Relaxed structures from a DFT study of InMe3 adsorbed on fluorinated rutile SnO2(110), with 4.7 terminal F and 4.7 bridging F per nm²

They can include metastable forms and reference structures, such as a clean host or a free molecule. Learned potentials proposed many of the starting structures, and made any amorphous part.

A slab (C3F24H9InO84Sn48), relaxed in r2SCAN+rVV10 with the first 78 atoms held:
169
Lattice="11.7086 0 0 4.0184 10.9974 0 0 0 35" pbc="T T F"
F 2.622 1.834 5.001
F 5.241 3.667 5.001
F 7.865 5.499 5.001
F 10.487 7.33 5.001
F 13.108 9.16 5.001
F 4.019 10.996 5
F 7.162 0.92 5.77
F 9.783 2.751 5.77
F 12.404 4.586 5.769
F 3.317 6.419 5.77
F 5.939 8.251 5.77
F 8.559 10.085 5.769
Sn 11.705 0.003 6.897
Sn 2.618 1.837 6.897
Sn 5.239 3.67 6.898
Sn 7.86 5.502 6.898
Sn 10.481 7.336 6.897
Sn 13.102 9.168 6.897
O 9.626 0.186 7.003
O 4.697 1.655 7.011
O 12.247 2.019 7.004
O 7.318 3.487 7.01
O 3.159 3.853 7.006
O 9.939 5.321 7.011
O 5.781 5.686 7.006
O 12.559 7.154 7.012
O 8.402 7.519 7.005
O 3.473 8.987 7.01
O 11.023 9.352 7.005
O 6.094 10.82 7.011
Sn 5.851 0.004 7.1
Sn 8.472 1.837 7.101
Sn 11.093 3.67 7.098
Sn 13.714 5.503 7.1
Sn 4.627 7.336 7.1
Sn 7.248 9.169 7.099
O 7.161 0.921 8.353
O 9.782 2.755 8.352
O 12.402 4.587 8.352
O 3.316 6.42 8.352
O 5.937 8.254 8.352
O 8.558 10.087 8.352
O 11.704 0.006 8.982
O 2.617 1.838 8.983
O 5.239 3.671 8.984
O 7.86 5.503 8.984
O 10.481 7.336 8.983
O 13.102 9.17 8.983
Sn 1.308 0.92 10.277
Sn 3.929 2.753 10.277
Sn 6.55 4.586 10.278
Sn 9.171 6.419 10.278
Sn 11.792 8.252 10.277
Sn 14.413 10.085 10.277
O 9.217 0.771 10.363
Sn 7.162 0.921 10.416
O 5.106 1.071 10.364
O 11.839 2.604 10.364
Sn 9.783 2.753 10.415
O 7.727 2.903 10.363
O 2.751 4.437 10.364
Sn 12.404 4.586 10.414
O 10.348 4.736 10.364
O 5.373 6.27 10.362
Sn 3.317 6.42 10.415
O 12.969 6.569 10.362
O 7.994 8.103 10.363
Sn 5.938 8.252 10.415
O 3.882 8.402 10.363
O 10.614 9.936 10.362
Sn 8.559 10.085 10.415
O 6.503 10.235 10.362
O 11.706 0.004 11.594
O 2.618 1.837 11.595
O 5.239 3.671 11.595
O 7.86 5.504 11.595
O 10.482 7.336 11.595
O 13.102 9.169 11.594
O 7.166 0.923 12.456
O 9.79 2.759 12.464
O 12.404 4.587 12.468
O 3.317 6.42 12.468
O 5.934 8.249 12.467
O 8.552 10.08 12.459
Sn 11.706 0.004 13.629
Sn 2.617 1.838 13.628
Sn 5.239 3.671 13.627
Sn 7.86 5.504 13.63
Sn 10.481 7.335 13.628
Sn 13.103 9.169 13.627
Sn 5.848 0.002 13.745
O 9.65 0.155 13.71
O 4.674 1.687 13.708
O 12.271 1.986 13.718
O 7.296 3.521 13.711
O 3.184 3.818 13.72
O 9.915 5.354 13.718
O 5.805 5.652 13.718
O 12.536 7.189 13.72
O 8.425 7.486 13.713
O 3.45 9.021 13.717
O 11.046 9.319 13.708
O 6.072 10.852 13.713
Sn 8.48 1.843 13.76
Sn 11.096 3.672 13.784
Sn 13.715 5.503 13.78
Sn 4.626 7.335 13.784
Sn 7.242 9.165 13.771
O 7.158 0.918 15.058
O 9.777 2.75 15.097
O 12.404 4.586 15.097
O 3.317 6.42 15.095
O 5.944 8.257 15.102
O 8.563 10.089 15.077
O 11.707 0.003 15.717
O 2.624 1.824 15.715
O 5.25 3.659 15.713
O 7.86 5.505 15.718
O 10.471 7.347 15.715
O 13.096 9.182 15.713
Sn 3.924 2.761 16.947
Sn 11.798 8.246 16.947
Sn 1.305 0.923 16.96
Sn 6.547 4.59 16.958
Sn 9.172 6.417 16.96
Sn 14.415 10.082 16.957
O 9.221 0.732 17.112
Sn 7.164 0.922 17.095
O 5.091 1.102 17.117
O 11.856 2.569 17.102
O 7.691 2.92 17.114
O 2.774 4.405 17.087
O 10.321 4.764 17.102
O 5.397 6.24 17.097
O 12.947 6.601 17.087
O 8.031 8.085 17.135
O 3.862 8.436 17.097
O 10.639 9.911 17.117
Sn 8.56 10.086 17.132
O 6.499 10.276 17.134
Sn 9.783 2.754 17.175
Sn 12.405 4.587 17.173
Sn 3.316 6.42 17.172
Sn 5.936 8.251 17.18
F 11.698 0.007 18.309
F 2.626 1.839 18.307
F 5.24 3.661 18.311
F 7.86 5.497 18.31
F 10.486 7.344 18.307
F 13.094 9.174 18.311
F 7.095 0.872 19.081
F 9.716 2.706 19.093
F 12.396 4.582 19.082
F 3.318 6.422 19.081
F 5.975 8.278 19.092
F 8.684 10.176 19.122
H 3.584 1.337 20.62
H 11.875 9.157 20.601
H 4.898 2.553 20.658
H 10.256 8.392 20.656
In 5.95 0.066 20.827
C 4.51 1.639 21.105
C 10.906 9.145 21.097
H 8.162 1.574 21.209
C 7.637 1.21 22.089
H 4.354 1.787 22.171
H 11.037 8.965 22.161
H 8.126 0.426 22.654
H 7.085 1.946 22.659

A slab (C3F24H9InO84Sn48), relaxed in r2SCAN+rVV10 with the first 78 atoms held:
169
Lattice="11.7086 0 0 4.0184 10.9974 0 0 0 35" pbc="T T F"
F 2.622 1.834 5.001
F 5.241 3.667 5.001
F 7.865 5.499 5.001
F 10.487 7.33 5.001
F 13.108 9.16 5.001
F 4.019 10.996 5
F 7.162 0.92 5.77
F 9.783 2.751 5.77
F 12.404 4.586 5.769
F 3.317 6.419 5.77
F 5.939 8.251 5.77
F 8.559 10.085 5.769
Sn 11.705 0.003 6.897
Sn 2.618 1.837 6.897
Sn 5.239 3.67 6.898
Sn 7.86 5.502 6.898
Sn 10.481 7.336 6.897
Sn 13.102 9.168 6.897
O 9.626 0.186 7.003
O 4.697 1.655 7.011
O 12.247 2.019 7.004
O 7.318 3.487 7.01
O 3.159 3.853 7.006
O 9.939 5.321 7.011
O 5.781 5.686 7.006
O 12.559 7.154 7.012
O 8.402 7.519 7.005
O 3.473 8.987 7.01
O 11.023 9.352 7.005
O 6.094 10.82 7.011
Sn 5.851 0.004 7.1
Sn 8.472 1.837 7.101
Sn 11.093 3.67 7.098
Sn 13.714 5.503 7.1
Sn 4.627 7.336 7.1
Sn 7.248 9.169 7.099
O 7.161 0.921 8.353
O 9.782 2.755 8.352
O 12.402 4.587 8.352
O 3.316 6.42 8.352
O 5.937 8.254 8.352
O 8.558 10.087 8.352
O 11.704 0.006 8.982
O 2.617 1.838 8.983
O 5.239 3.671 8.984
O 7.86 5.503 8.984
O 10.481 7.336 8.983
O 13.102 9.17 8.983
Sn 1.308 0.92 10.277
Sn 3.929 2.753 10.277
Sn 6.55 4.586 10.278
Sn 9.171 6.419 10.278
Sn 11.792 8.252 10.277
Sn 14.413 10.085 10.277
O 9.217 0.771 10.363
Sn 7.162 0.921 10.416
O 5.106 1.071 10.364
O 11.839 2.604 10.364
Sn 9.783 2.753 10.415
O 7.727 2.903 10.363
O 2.751 4.437 10.364
Sn 12.404 4.586 10.414
O 10.348 4.736 10.364
O 5.373 6.27 10.362
Sn 3.317 6.42 10.415
O 12.969 6.569 10.362
O 7.994 8.103 10.363
Sn 5.938 8.252 10.415
O 3.882 8.402 10.363
O 10.614 9.936 10.362
Sn 8.559 10.085 10.415
O 6.503 10.235 10.362
O 11.706 0.004 11.594
O 2.618 1.837 11.595
O 5.239 3.671 11.595
O 7.86 5.504 11.595
O 10.482 7.336 11.595
O 13.102 9.169 11.594
O 7.155 0.916 12.459
O 9.786 2.756 12.456
O 12.412 4.592 12.464
O 3.317 6.42 12.468
O 5.938 8.252 12.468
O 8.555 10.082 12.467
Sn 11.706 0.004 13.627
Sn 2.618 1.837 13.63
Sn 5.238 3.67 13.628
Sn 7.861 5.504 13.628
Sn 10.482 7.336 13.63
Sn 13.102 9.168 13.628
O 9.648 0.154 13.707
O 4.674 1.687 13.713
Sn 8.469 1.835 13.745
O 12.271 1.988 13.71
O 7.295 3.519 13.708
O 3.183 3.819 13.718
O 9.917 5.353 13.711
O 5.806 5.651 13.72
O 12.537 7.187 13.718
O 8.427 7.485 13.718
O 3.449 9.021 13.719
O 11.046 9.319 13.713
O 6.071 10.853 13.718
Sn 5.845 0 13.771
Sn 11.101 3.676 13.759
Sn 13.717 5.505 13.784
Sn 4.628 7.336 13.78
Sn 7.247 9.168 13.784
O 7.166 0.924 15.077
O 9.779 2.751 15.058
O 12.398 4.582 15.097
O 3.316 6.419 15.097
O 5.938 8.253 15.096
O 8.565 10.089 15.102
O 11.699 0.018 15.713
O 2.619 1.836 15.717
O 5.246 3.656 15.715
O 7.871 5.492 15.714
O 10.481 7.337 15.718
O 13.092 9.18 15.715
Sn 6.545 4.594 16.947
Sn 14.419 10.079 16.947
Sn 1.31 0.917 16.957
Sn 3.926 2.756 16.96
Sn 9.169 6.423 16.958
Sn 11.793 8.249 16.96
O 9.242 0.746 17.117
Sn 7.163 0.921 17.132
O 5.102 1.111 17.134
O 11.842 2.564 17.113
Sn 9.785 2.755 17.095
O 7.712 2.934 17.118
O 2.768 4.402 17.102
O 10.312 4.753 17.113
O 5.395 6.238 17.087
O 12.942 6.597 17.102
O 8.019 8.072 17.098
O 3.859 8.434 17.087
O 10.652 9.918 17.134
O 6.483 10.269 17.098
Sn 12.404 4.587 17.175
Sn 3.317 6.42 17.173
Sn 5.938 8.252 17.173
Sn 8.557 10.084 17.18
F 11.697 0.008 18.311
F 2.611 1.839 18.309
F 5.247 3.671 18.307
F 7.861 5.493 18.311
F 10.482 7.329 18.31
F 13.107 9.176 18.307
F 7.288 1.005 19.121
F 9.715 2.708 19.081
F 12.337 4.54 19.092
F 3.309 6.414 19.082
F 5.939 8.253 19.082
F 8.596 10.111 19.092
H 10.513 0.035 20.622
H 6.168 3.113 20.644
H 7.451 4.361 20.622
H 12.929 10.235 20.646
In 8.567 1.903 20.827
C 9.536 0.002 21.101
C 7.096 3.449 21.099
H 10.757 3.444 21.215
C 10.228 3.08 22.093
H 6.962 3.62 22.166
H 13.672 10.817 22.167
H 10.721 2.305 22.667
H 9.661 3.812 22.653

A slab (C3F24H9InO84Sn48), relaxed in r2SCAN+rVV10 with the first 78 atoms held:
169
Lattice="11.7086 0 0 4.0184 10.9974 0 0 0 35" pbc="T T F"
F 2.622 1.834 5.001
F 5.241 3.667 5.001
F 7.865 5.499 5.001
F 10.487 7.33 5.001
F 13.108 9.16 5.001
F 4.019 10.996 5
F 7.162 0.92 5.77
F 9.783 2.751 5.77
F 12.404 4.586 5.769
F 3.317 6.419 5.77
F 5.939 8.251 5.77
F 8.559 10.085 5.769
Sn 11.705 0.003 6.897
Sn 2.618 1.837 6.897
Sn 5.239 3.67 6.898
Sn 7.86 5.502 6.898
Sn 10.481 7.336 6.897
Sn 13.102 9.168 6.897
O 9.626 0.186 7.003
O 4.697 1.655 7.011
O 12.247 2.019 7.004
O 7.318 3.487 7.01
O 3.159 3.853 7.006
O 9.939 5.321 7.011
O 5.781 5.686 7.006
O 12.559 7.154 7.012
O 8.402 7.519 7.005
O 3.473 8.987 7.01
O 11.023 9.352 7.005
O 6.094 10.82 7.011
Sn 5.851 0.004 7.1
Sn 8.472 1.837 7.101
Sn 11.093 3.67 7.098
Sn 13.714 5.503 7.1
Sn 4.627 7.336 7.1
Sn 7.248 9.169 7.099
O 7.161 0.921 8.353
O 9.782 2.755 8.352
O 12.402 4.587 8.352
O 3.316 6.42 8.352
O 5.937 8.254 8.352
O 8.558 10.087 8.352
O 11.704 0.006 8.982
O 2.617 1.838 8.983
O 5.239 3.671 8.984
O 7.86 5.503 8.984
O 10.481 7.336 8.983
O 13.102 9.17 8.983
Sn 1.308 0.92 10.277
Sn 3.929 2.753 10.277
Sn 6.55 4.586 10.278
Sn 9.171 6.419 10.278
Sn 11.792 8.252 10.277
Sn 14.413 10.085 10.277
O 9.217 0.771 10.363
Sn 7.162 0.921 10.416
O 5.106 1.071 10.364
O 11.839 2.604 10.364
Sn 9.783 2.753 10.415
O 7.727 2.903 10.363
O 2.751 4.437 10.364
Sn 12.404 4.586 10.414
O 10.348 4.736 10.364
O 5.373 6.27 10.362
Sn 3.317 6.42 10.415
O 12.969 6.569 10.362
O 7.994 8.103 10.363
Sn 5.938 8.252 10.415
O 3.882 8.402 10.363
O 10.614 9.936 10.362
Sn 8.559 10.085 10.415
O 6.503 10.235 10.362
O 11.706 0.004 11.594
O 2.618 1.837 11.595
O 5.239 3.671 11.595
O 7.86 5.504 11.595
O 10.482 7.336 11.595
O 13.102 9.169 11.594
O 7.154 0.916 12.459
O 9.786 2.756 12.456
O 12.411 4.593 12.464
O 3.317 6.42 12.468
O 5.938 8.253 12.468
O 8.554 10.083 12.467
Sn 11.706 0.005 13.627
Sn 2.618 1.838 13.63
Sn 5.238 3.671 13.628
Sn 7.86 5.504 13.628
Sn 10.481 7.337 13.63
Sn 13.102 9.168 13.628
O 9.648 0.155 13.707
O 4.674 1.688 13.713
Sn 8.469 1.836 13.745
O 12.271 1.988 13.71
O 7.295 3.52 13.708
O 3.183 3.819 13.718
O 9.917 5.354 13.711
O 5.805 5.651 13.72
O 12.537 7.188 13.718
O 8.426 7.486 13.718
O 3.448 9.022 13.72
O 11.046 9.319 13.713
O 6.071 10.854 13.718
Sn 5.845 0.001 13.771
Sn 11.101 3.676 13.759
Sn 13.717 5.505 13.784
Sn 4.627 7.337 13.78
Sn 7.247 9.169 13.784
O 7.166 0.924 15.077
O 9.779 2.752 15.057
O 12.398 4.583 15.097
O 3.316 6.42 15.097
O 5.938 8.253 15.096
O 8.565 10.09 15.102
O 11.698 0.019 15.713
O 2.619 1.837 15.717
O 5.245 3.658 15.715
O 7.87 5.493 15.713
O 10.48 7.338 15.718
O 13.092 9.181 15.715
Sn 6.545 4.595 16.947
Sn 14.418 10.08 16.947
Sn 1.309 0.918 16.957
Sn 3.925 2.757 16.96
Sn 9.168 6.424 16.958
Sn 11.793 8.25 16.96
O 9.242 0.748 17.118
Sn 7.162 0.922 17.132
O 5.101 1.112 17.134
O 11.841 2.565 17.114
Sn 9.784 2.756 17.094
O 7.711 2.935 17.117
O 2.768 4.403 17.102
O 10.312 4.754 17.112
O 5.394 6.239 17.087
O 12.941 6.598 17.101
O 8.018 8.073 17.098
O 3.859 8.435 17.087
O 10.651 9.919 17.134
O 6.482 10.27 17.097
Sn 12.404 4.588 17.175
Sn 3.316 6.421 17.173
Sn 5.937 8.253 17.173
Sn 8.557 10.085 17.18
F 11.697 0.009 18.311
F 2.611 1.84 18.309
F 5.246 3.673 18.306
F 7.861 5.494 18.311
F 10.481 7.33 18.31
F 13.106 9.177 18.307
F 7.288 1.007 19.121
F 9.712 2.712 19.081
F 12.336 4.541 19.092
F 3.308 6.415 19.082
F 5.939 8.254 19.082
F 8.595 10.112 19.092
H 10.523 0.058 20.63
H 6.155 3.103 20.646
H 7.429 4.361 20.617
H 12.945 10.247 20.638
In 8.563 1.911 20.826
C 9.543 0.016 21.101
C 7.082 3.449 21.099
H 10.756 3.45 21.213
C 10.215 3.103 22.09
H 6.951 3.621 22.165
H 13.672 10.826 22.167
H 9.646 3.848 22.632
H 10.697 2.336 22.683

A slab (C3F24H9InO84Sn48), relaxed in r2SCAN+rVV10 with the first 78 atoms held:
169
Lattice="11.7086 0 0 4.0184 10.9974 0 0 0 35" pbc="T T F"
F 2.622 1.834 5.001
F 5.241 3.667 5.001
F 7.865 5.499 5.001
F 10.487 7.33 5.001
F 13.108 9.16 5.001
F 4.019 10.996 5
F 7.162 0.92 5.77
F 9.783 2.751 5.77
F 12.404 4.586 5.769
F 3.317 6.419 5.77
F 5.939 8.251 5.77
F 8.559 10.085 5.769
Sn 11.705 0.003 6.897
Sn 2.618 1.837 6.897
Sn 5.239 3.67 6.898
Sn 7.86 5.502 6.898
Sn 10.481 7.336 6.897
Sn 13.102 9.168 6.897
O 9.626 0.186 7.003
O 4.697 1.655 7.011
O 12.247 2.019 7.004
O 7.318 3.487 7.01
O 3.159 3.853 7.006
O 9.939 5.321 7.011
O 5.781 5.686 7.006
O 12.559 7.154 7.012
O 8.402 7.519 7.005
O 3.473 8.987 7.01
O 11.023 9.352 7.005
O 6.094 10.82 7.011
Sn 5.851 0.004 7.1
Sn 8.472 1.837 7.101
Sn 11.093 3.67 7.098
Sn 13.714 5.503 7.1
Sn 4.627 7.336 7.1
Sn 7.248 9.169 7.099
O 7.161 0.921 8.353
O 9.782 2.755 8.352
O 12.402 4.587 8.352
O 3.316 6.42 8.352
O 5.937 8.254 8.352
O 8.558 10.087 8.352
O 11.704 0.006 8.982
O 2.617 1.838 8.983
O 5.239 3.671 8.984
O 7.86 5.503 8.984
O 10.481 7.336 8.983
O 13.102 9.17 8.983
Sn 1.308 0.92 10.277
Sn 3.929 2.753 10.277
Sn 6.55 4.586 10.278
Sn 9.171 6.419 10.278
Sn 11.792 8.252 10.277
Sn 14.413 10.085 10.277
O 9.217 0.771 10.363
Sn 7.162 0.921 10.416
O 5.106 1.071 10.364
O 11.839 2.604 10.364
Sn 9.783 2.753 10.415
O 7.727 2.903 10.363
O 2.751 4.437 10.364
Sn 12.404 4.586 10.414
O 10.348 4.736 10.364
O 5.373 6.27 10.362
Sn 3.317 6.42 10.415
O 12.969 6.569 10.362
O 7.994 8.103 10.363
Sn 5.938 8.252 10.415
O 3.882 8.402 10.363
O 10.614 9.936 10.362
Sn 8.559 10.085 10.415
O 6.503 10.235 10.362
O 11.706 0.004 11.594
O 2.618 1.837 11.595
O 5.239 3.671 11.595
O 7.86 5.504 11.595
O 10.482 7.336 11.595
O 13.102 9.169 11.594
O 7.155 0.914 12.458
O 9.789 2.757 12.454
O 12.42 4.597 12.467
O 3.319 6.419 12.476
O 5.932 8.245 12.471
O 8.553 10.079 12.464
Sn 11.705 0.004 13.631
Sn 2.618 1.836 13.632
Sn 5.239 3.67 13.632
Sn 7.861 5.502 13.63
Sn 10.482 7.336 13.631
Sn 13.104 9.169 13.633
O 9.647 0.158 13.72
O 4.676 1.685 13.727
Sn 8.468 1.834 13.729
O 12.27 1.989 13.727
O 7.297 3.517 13.718
Sn 11.108 3.68 13.744
O 3.184 3.818 13.747
O 9.919 5.352 13.725
O 5.807 5.649 13.747
O 12.538 7.189 13.743
O 8.426 7.483 13.74
O 3.449 9.022 13.742
O 11.046 9.32 13.732
O 6.07 10.852 13.735
Sn 5.847 0.002 13.757
Sn 2.012 5.507 13.796
Sn 4.626 7.334 13.793
Sn 7.24 9.162 13.77
O 7.169 0.929 15.092
O 9.775 2.755 15.051
O 12.386 4.581 15.115
O 3.316 6.42 15.12
O 5.944 8.257 15.115
O 8.565 10.089 15.085
O 11.686 0.028 15.738
O 2.618 1.831 15.737
O 5.27 3.629 15.738
O 7.883 5.469 15.737
O 10.485 7.33 15.737
O 13.084 9.207 15.741
Sn 1.31 0.913 16.978
Sn 3.924 2.756 16.974
Sn 6.544 4.593 16.976
Sn 9.169 6.422 16.972
Sn 11.799 8.246 16.975
Sn 14.423 10.077 16.986
Sn 7.163 0.921 17.137
Sn 9.79 2.749 17.055
O 2.77 4.402 17.127
O 5.397 6.238 17.119
O 12.944 6.594 17.134
O 8.03 8.084 17.14
O 3.864 8.432 17.129
Sn 8.554 10.079 17.124
O 6.5 10.269 17.147
O 9.243 0.764 17.221
O 5.092 1.092 17.188
O 11.831 2.563 17.175
O 7.734 2.932 17.24
Sn 12.413 4.587 17.187
O 10.301 4.735 17.218
Sn 3.32 6.419 17.198
Sn 5.937 8.248 17.193
O 10.634 9.912 17.187
F 0.003 0.003 18.35
F 2.616 1.836 18.345
F 5.249 3.658 18.346
F 10.48 7.328 18.348
F 13.095 9.18 18.348
F 7.853 5.516 18.353
F 12.359 4.549 19.12
F 3.316 6.407 19.113
F 5.987 8.266 19.111
F 8.603 10.108 19.138
F 7.124 0.904 19.163
F 9.815 2.617 19.316
H 10.481 4.367 20.122
H 8.685 4.096 20.154
C 9.671 3.667 20.303
H 5.04 2.551 20.647
H 10.581 8.427 20.703
H 12.032 9.448 20.728
In 9.842 10.988 20.724
H 3.62 1.495 20.782
C 4.624 1.685 21.16
C 11.045 9.298 21.164
H 9.764 3.16 21.257
H 4.575 1.886 22.229
H 11.142 9.133 22.235

A slab (C3F24H9InO84Sn48), relaxed in r2SCAN+rVV10 with the first 78 atoms held:
169
Lattice="11.7086 0 0 4.0184 10.9974 0 0 0 35" pbc="T T F"
F 2.622 1.834 5.001
F 5.241 3.667 5.001
F 7.865 5.499 5.001
F 10.487 7.33 5.001
F 13.108 9.16 5.001
F 4.019 10.996 5
F 7.162 0.92 5.77
F 9.783 2.751 5.77
F 12.404 4.586 5.769
F 3.317 6.419 5.77
F 5.939 8.251 5.77
F 8.559 10.085 5.769
Sn 11.705 0.003 6.897
Sn 2.618 1.837 6.897
Sn 5.239 3.67 6.898
Sn 7.86 5.502 6.898
Sn 10.481 7.336 6.897
Sn 13.102 9.168 6.897
O 9.626 0.186 7.003
O 4.697 1.655 7.011
O 12.247 2.019 7.004
O 7.318 3.487 7.01
O 3.159 3.853 7.006
O 9.939 5.321 7.011
O 5.781 5.686 7.006
O 12.559 7.154 7.012
O 8.402 7.519 7.005
O 3.473 8.987 7.01
O 11.023 9.352 7.005
O 6.094 10.82 7.011
Sn 5.851 0.004 7.1
Sn 8.472 1.837 7.101
Sn 11.093 3.67 7.098
Sn 13.714 5.503 7.1
Sn 4.627 7.336 7.1
Sn 7.248 9.169 7.099
O 7.161 0.921 8.353
O 9.782 2.755 8.352
O 12.402 4.587 8.352
O 3.316 6.42 8.352
O 5.937 8.254 8.352
O 8.558 10.087 8.352
O 11.704 0.006 8.982
O 2.617 1.838 8.983
O 5.239 3.671 8.984
O 7.86 5.503 8.984
O 10.481 7.336 8.983
O 13.102 9.17 8.983
Sn 1.308 0.92 10.277
Sn 3.929 2.753 10.277
Sn 6.55 4.586 10.278
Sn 9.171 6.419 10.278
Sn 11.792 8.252 10.277
Sn 14.413 10.085 10.277
O 9.217 0.771 10.363
Sn 7.162 0.921 10.416
O 5.106 1.071 10.364
O 11.839 2.604 10.364
Sn 9.783 2.753 10.415
O 7.727 2.903 10.363
O 2.751 4.437 10.364
Sn 12.404 4.586 10.414
O 10.348 4.736 10.364
O 5.373 6.27 10.362
Sn 3.317 6.42 10.415
O 12.969 6.569 10.362
O 7.994 8.103 10.363
Sn 5.938 8.252 10.415
O 3.882 8.402 10.363
O 10.614 9.936 10.362
Sn 8.559 10.085 10.415
O 6.503 10.235 10.362
O 11.706 0.004 11.594
O 2.618 1.837 11.595
O 5.239 3.671 11.595
O 7.86 5.504 11.595
O 10.482 7.336 11.595
O 13.102 9.169 11.594
O 7.155 0.916 12.459
O 9.787 2.757 12.456
O 12.411 4.592 12.464
O 3.317 6.42 12.468
O 5.938 8.252 12.468
O 8.554 10.082 12.467
Sn 11.706 0.004 13.627
Sn 2.619 1.837 13.63
Sn 5.238 3.671 13.629
Sn 7.86 5.504 13.628
Sn 10.482 7.337 13.63
Sn 13.102 9.168 13.628
O 9.648 0.155 13.707
O 4.674 1.687 13.713
Sn 8.47 1.836 13.743
O 12.271 1.988 13.711
O 7.296 3.519 13.707
O 3.184 3.819 13.718
O 9.917 5.354 13.712
O 5.806 5.651 13.72
O 12.537 7.187 13.718
O 8.427 7.485 13.719
O 3.449 9.022 13.719
O 11.046 9.319 13.713
O 6.071 10.854 13.719
Sn 5.845 0 13.77
Sn 11.101 3.676 13.759
Sn 13.717 5.505 13.784
Sn 4.627 7.336 13.781
Sn 7.247 9.168 13.784
O 7.167 0.925 15.073
O 9.779 2.751 15.059
O 12.398 4.583 15.096
O 3.316 6.419 15.097
O 5.938 8.253 15.096
O 8.564 10.089 15.1
O 11.696 0.018 15.714
O 2.619 1.838 15.718
O 5.247 3.658 15.717
O 7.87 5.49 15.715
O 10.483 7.338 15.718
O 13.093 9.181 15.716
Sn 1.31 0.918 16.956
Sn 3.927 2.756 16.961
Sn 6.545 4.594 16.952
Sn 9.169 6.423 16.956
Sn 11.794 8.251 16.961
Sn 14.418 10.079 16.951
O 9.239 0.747 17.121
Sn 7.161 0.921 17.125
O 5.102 1.11 17.123
O 11.843 2.566 17.113
Sn 9.785 2.756 17.097
O 7.712 2.932 17.122
O 2.768 4.402 17.102
O 10.313 4.754 17.113
O 5.395 6.238 17.088
O 12.942 6.598 17.102
O 8.019 8.073 17.095
O 3.859 8.434 17.089
O 10.651 9.919 17.123
O 6.483 10.269 17.095
Sn 12.405 4.588 17.173
Sn 3.317 6.42 17.174
Sn 5.937 8.252 17.173
Sn 8.557 10.084 17.176
F 11.698 0.01 18.311
F 2.615 1.838 18.309
F 5.248 3.668 18.311
F 7.863 5.495 18.311
F 10.481 7.333 18.309
F 13.104 9.178 18.311
F 7.256 0.988 19.106
F 9.729 2.714 19.086
F 12.34 4.542 19.09
F 3.307 6.413 19.082
F 5.942 8.255 19.081
F 8.596 10.111 19.087
H 10.572 0.149 20.644
H 7.617 4.397 20.627
H 6.245 3.264 20.703
H 13.05 10.255 20.722
In 8.547 1.894 20.806
H 11.031 3.624 21.003
C 9.604 0.084 21.14
C 7.216 3.516 21.126
C 10.616 3.345 21.963
H 7.106 3.725 22.188
H 13.779 10.912 22.204
H 11.06 2.525 22.511
H 9.998 4.053 22.497
